Relaxed crystal structures

Ag5BiSeS3 (P4/mbm), relaxed in r2SCAN+rVV10:
{"group": "P4/mbm", "cell": {"a": 5.869, "c": 12.38}, "sites": [["Ag", "2a", 0, 0, 0], ["Ag", "8k", 0.178, 0.678, 0.1737], ["Bi", "2b", 0, 0, 0.5], ["Se", "2c", 0, 0.5, 0.5], ["S", "2d", 0, 0.5, 0], ["S", "4e", 0, 0, 0.277]]}

Ag5BiSeS3 (Cmc21), relaxed in r2SCAN+rVV10:
{"group": "Cmc2_1", "cell": {"a": 8.001, "b": 12.347, "c": 8.617}, "sites": [["Bi", "4a", 0, 0.319, 0.09], ["Ag", "4a", 0.5, 0.3423, 0.1709], ["Ag", "8b", 0.196, 0.0549, 0.3218], ["Ag", "8b", 0.3252, 0.1232, 0.0091], ["Se", "4a", 0, 0.0306, 0.0323], ["S", "4a", 0.5, 0.0147, 0.2013], ["S", "8b", 0.2335, 0.2613, 0.2773]]}

Ag5BiSeS3 (P21), relaxed in r2SCAN+rVV10:
{"group": "P2_1", "cell": {"a": 10.373, "b": 4.101, "c": 12.313, "beta": 127.88}, "sites": [["Bi", "2a", 0.1172, 0.25, 0.1841], ["S", "2a", 0.8637, 0.7871, 0.035], ["S", "2a", 0.344, 0.774, 0.3256], ["S", "2a", 0.0845, 0.298, 0.3953], ["Se", "2a", 0.3967, 0.5762, 0.8195], ["Ag", "2a", 0.3768, 0.5384, 0.5381], ["Ag", "2a", 0.1577, 0.8437, 0.5694], ["Ag", "2a", 0.3098, 0.804, 0.9693], ["Ag", "2a", 0.1238, 0.2684, 0.7324], ["Ag", "2a", 0.501, 0.0425, 0.7506]]}

Ag5BiSeS3 (P21), relaxed in r2SCAN+rVV10:
{"group": "P2_1", "cell": {"a": 10.199, "b": 4.096, "c": 12.701, "beta": 128.43}, "sites": [["Bi", "2a", 0.1326, 0.25, 0.1806], ["S", "2a", 0.8848, 0.7085, 0.0469], ["S", "2a", 0.3787, 0.7018, 0.3099], ["Se", "2a", 0.1427, 0.2884, 0.4212], ["S", "2a", 0.364, 0.5446, 0.8228], ["Ag", "2a", 0.4032, 0.7315, 0.535], ["Ag", "2a", 0.1379, 0.77, 0.5734], ["Ag", "2a", 0.3334, 0.875, 0.9714], ["Ag", "2a", 0.0946, 0.2409, 0.7187], ["Ag", "2a", 0.4709, 0.0142, 0.7732]]}

Ag5BiSeS3 (P21), relaxed in r2SCAN+rVV10:
{"group": "P2_1", "cell": {"a": 7.038, "b": 4.18, "c": 55.516, "beta": 91.75}, "sites": [["Ag", "2a", 0.3681, 0.1098, 0.0088], ["Ag", "2a", 0.0236, 0.4693, 0.0179], ["Se", "2a", 0.7483, 0.0486, 0.023], ["Se", "2a", 0.2553, 0.8085, 0.0488], ["Ag", "2a", 0.5306, 0.3843, 0.0544], ["Ag", "2a", 0.8798, 0.7448, 0.0628], ["Ag", "2a", 0.1492, 0.2381, 0.0806], ["Ag", "2a", 0.5046, 0.8873, 0.0902], ["Se", "2a", 0.7794, 0.3122, 0.0952], ["Se", "2a", 0.2814, 0.5489, 0.1198], ["Ag", "2a", 1.0043, -0.0407, 0.1266], ["Ag", "2a", 0.6655, 0.6048, 0.136], ["Ag", "2a", 0.3986, 0.0981, 0.1498], ["Ag", "2a", 0.0597, 0.4491, 0.163], ["S", "2a", 0.782, 0.0608, 0.1651], ["S", "2a", 0.2891, 0.8209, 0.1878], ["Ag", "2a", 0.5733, 0.4467, 0.1901], ["Ag", "2a", 0.9224, 0.7775, 0.2044], ["Ag", "2a", 0.2122, 0.2767, 0.2156], ["Ag", "2a", 0.5397, 0.9014, 0.2311], ["S", "2a", 0.8069, 0.296, 0.2306], ["S", "2a", 0.2943, 0.5883, 0.2533], ["Ag", "2a", 1.0401, 0.0086, 0.2598], ["Ag", "2a", 0.7523, 0.5421, 0.2697], ["Ag", "2a", 0.4274, 0.146, 0.2786], ["S", "2a", 0.6065, 0.7631, 0.306], ["S", "2a", 0.0814, 0.1847, 0.3061], ["Bi", "2a", 0.2492, 0.7311, 0.3333], ["Bi", "2a", 0.7658, 0.1995, 0.335], ["S", "2a", 0.9462, 0.7668, 0.3634], ["S", "2a", 0.4315, 0.1654, 0.3627], ["Ag", "2a", 0.5827, 0.7151, 0.3886], ["Ag", "2a", 0.0962, 0.2211, 0.39], ["S", "2a", 0.2502, 0.6736, 0.4162], ["S", "2a", 0.7482, 0.2807, 0.4153], ["Bi", "2a", 0.9198, 0.7052, 0.4444], ["Bi", "2a", 0.422, 0.2447, 0.445], ["S", "2a", 0.5965, 0.6714, 0.4738], ["S", "2a", 0.0942, 0.2805, 0.4734], ["Ag", "2a", 0.2485, 0.7252, 0.4999]]}

Ag5BiSeS3 (P21), relaxed in r2SCAN+rVV10:
{"group": "P2_1", "cell": {"a": 8.24, "b": 4.482, "c": 11.441, "beta": 83.28}, "sites": [["Bi", "2a", 0.1135, 0.23, 0.1105], ["S", "2a", 0.8827, 0.8165, 0.1311], ["S", "2a", 0.3444, 0.8324, 0.0713], ["Ag", "2a", 0.5976, 0.072, 0.1415], ["Se", "2a", 0.1332, 0.2082, 0.3683], ["S", "2a", 0.6363, 0.3596, 0.3416], ["Ag", "2a", 0.55, 0.8636, 0.4272], ["Ag", "2a", 0.8056, 0.1977, 0.5153], ["Ag", "2a", 0.9084, 0.6904, 0.3516], ["Ag", "2a", 0.3929, 0.5601, 0.2507]]}

Ag5BiSeS3 (P-1), relaxed in r2SCAN+rVV10:
{"group": "P-1", "cell": {"a": 7.124, "b": 4.131, "c": 56.956, "alpha": 90.99, "beta": 90.52, "gamma": 88.88}, "sites": [["Ag", "2i", 0.2477, 0.8237, 0.009], ["S", "2i", 0.7459, 0.6588, 0.0184], ["Ag", "2i", 0.0005, 0.3329, 0.0346], ["Ag", "2i", 0.5009, 0.3331, 0.035], ["S", "2i", 0.2539, 1.0075, 0.0511], ["Ag", "2i", 0.7575, 0.8433, 0.0606], ["Ag", "2i", 0.2431, 0.4901, 0.0784], ["S", "2i", 0.7528, 0.3261, 0.0881], ["Ag", "2i", 0.5032, -0.0016, 0.1035], ["Ag", "2i", 1.0022, -0.0003, 0.1053], ["S", "2i", 0.2598, 0.6711, 0.1204], ["Ag", "2i", 0.7427, 0.5112, 0.1304], ["Ag", "2i", 0.2756, 0.1533, 0.1475], ["S", "2i", 0.7334, -0.0047, 0.1582], ["Ag", "2i", 0.0066, 0.6738, 0.1698], ["Ag", "2i", 0.5024, 0.6759, 0.1785], ["S", "2i", 0.2428, 0.3331, 0.1892], ["Ag", "2i", 0.8012, 0.2036, 0.1997], ["Ag", "2i", 0.1718, 0.8158, 0.2165], ["S", "2i", 0.7973, 0.7055, 0.2284], ["Ag", "2i", 0.4969, 0.4126, 0.2299], ["Ag", "2i", 0.0109, 0.5111, 0.2609], ["S", "2i", 0.2739, 0.0913, 0.2532], ["Ag", "2i", 0.7186, 1.0252, 0.2645], ["Ag", "2i", 0.4069, 0.6397, 0.2775], ["S", "2i", 0.5972, 0.2482, 0.3026], ["S", "2i", 0.0663, 0.6917, 0.3042], ["Bi", "2i", 0.2378, 0.223, 0.3301], ["Bi", "2i", 0.751, 0.7026, 0.3311], ["S", "2i", 0.928, 0.2499, 0.3586], ["S", "2i", 0.4078, 0.6889, 0.3585], ["Ag", "2i", 0.5726, 0.2263, 0.3834], ["Ag", "2i", 0.0823, 0.7381, 0.3846], ["Se", "2i", 0.2402, 0.2326, 0.4122], ["Se", "2i", 0.7383, 0.7525, 0.4109], ["Bi", "2i", 0.911, 0.2407, 0.4418], ["Bi", "2i", 0.4136, 0.7444, 0.4423], ["Se", "2i", 0.5771, 0.2431, 0.4729], ["Se", "2i", 0.0745, 0.7545, 0.4723], ["Ag", "2i", 0.2491, 0.2541, 0.4998]]}

Ag5BiSeS3 (P21), relaxed in r2SCAN+rVV10:
{"group": "P2_1", "cell": {"a": 8.796, "b": 10.899, "c": 8.821, "beta": 90.87}, "sites": [["Ag", "2a", 0.0066, 0, 0.0859], ["Ag", "2a", 0.0159, 0.916, 0.7506], ["Ag", "2a", 0.0238, 0.9386, 0.4153], ["Ag", "2a", 0.0893, 0.2513, 0.0084], ["Ag", "2a", 0.2225, 0.7184, 0.36], ["Ag", "2a", 0.2418, 0.6809, 0.0257], ["Ag", "2a", 0.266, 0.7115, 0.6951], ["Ag", "2a", 0.3157, 0.4691, 0.2785], ["Ag", "2a", 0.3506, 0.9651, 0.7868], ["Ag", "2a", 0.4182, 0.1887, 0.979], ["Bi", "2a", 0.2535, 0.195, 0.5054], ["Bi", "2a", 0.4873, 0.9447, 0.2543], ["Se", "2a", 0.0398, 0.1497, 0.7448], ["Se", "2a", 0.2797, 0.4468, 0.9904], ["S", "2a", 0.0104, 0.1902, 0.277], ["S", "2a", 0.2507, 0.4411, 0.5452], ["S", "2a", 0.2589, 0.9051, 0.0413], ["S", "2a", 0.2916, 0.9229, 0.4954], ["S", "2a", 0.4602, 0.1922, 0.2539], ["S", "2a", 0.4903, 0.1721, 0.7119]]}
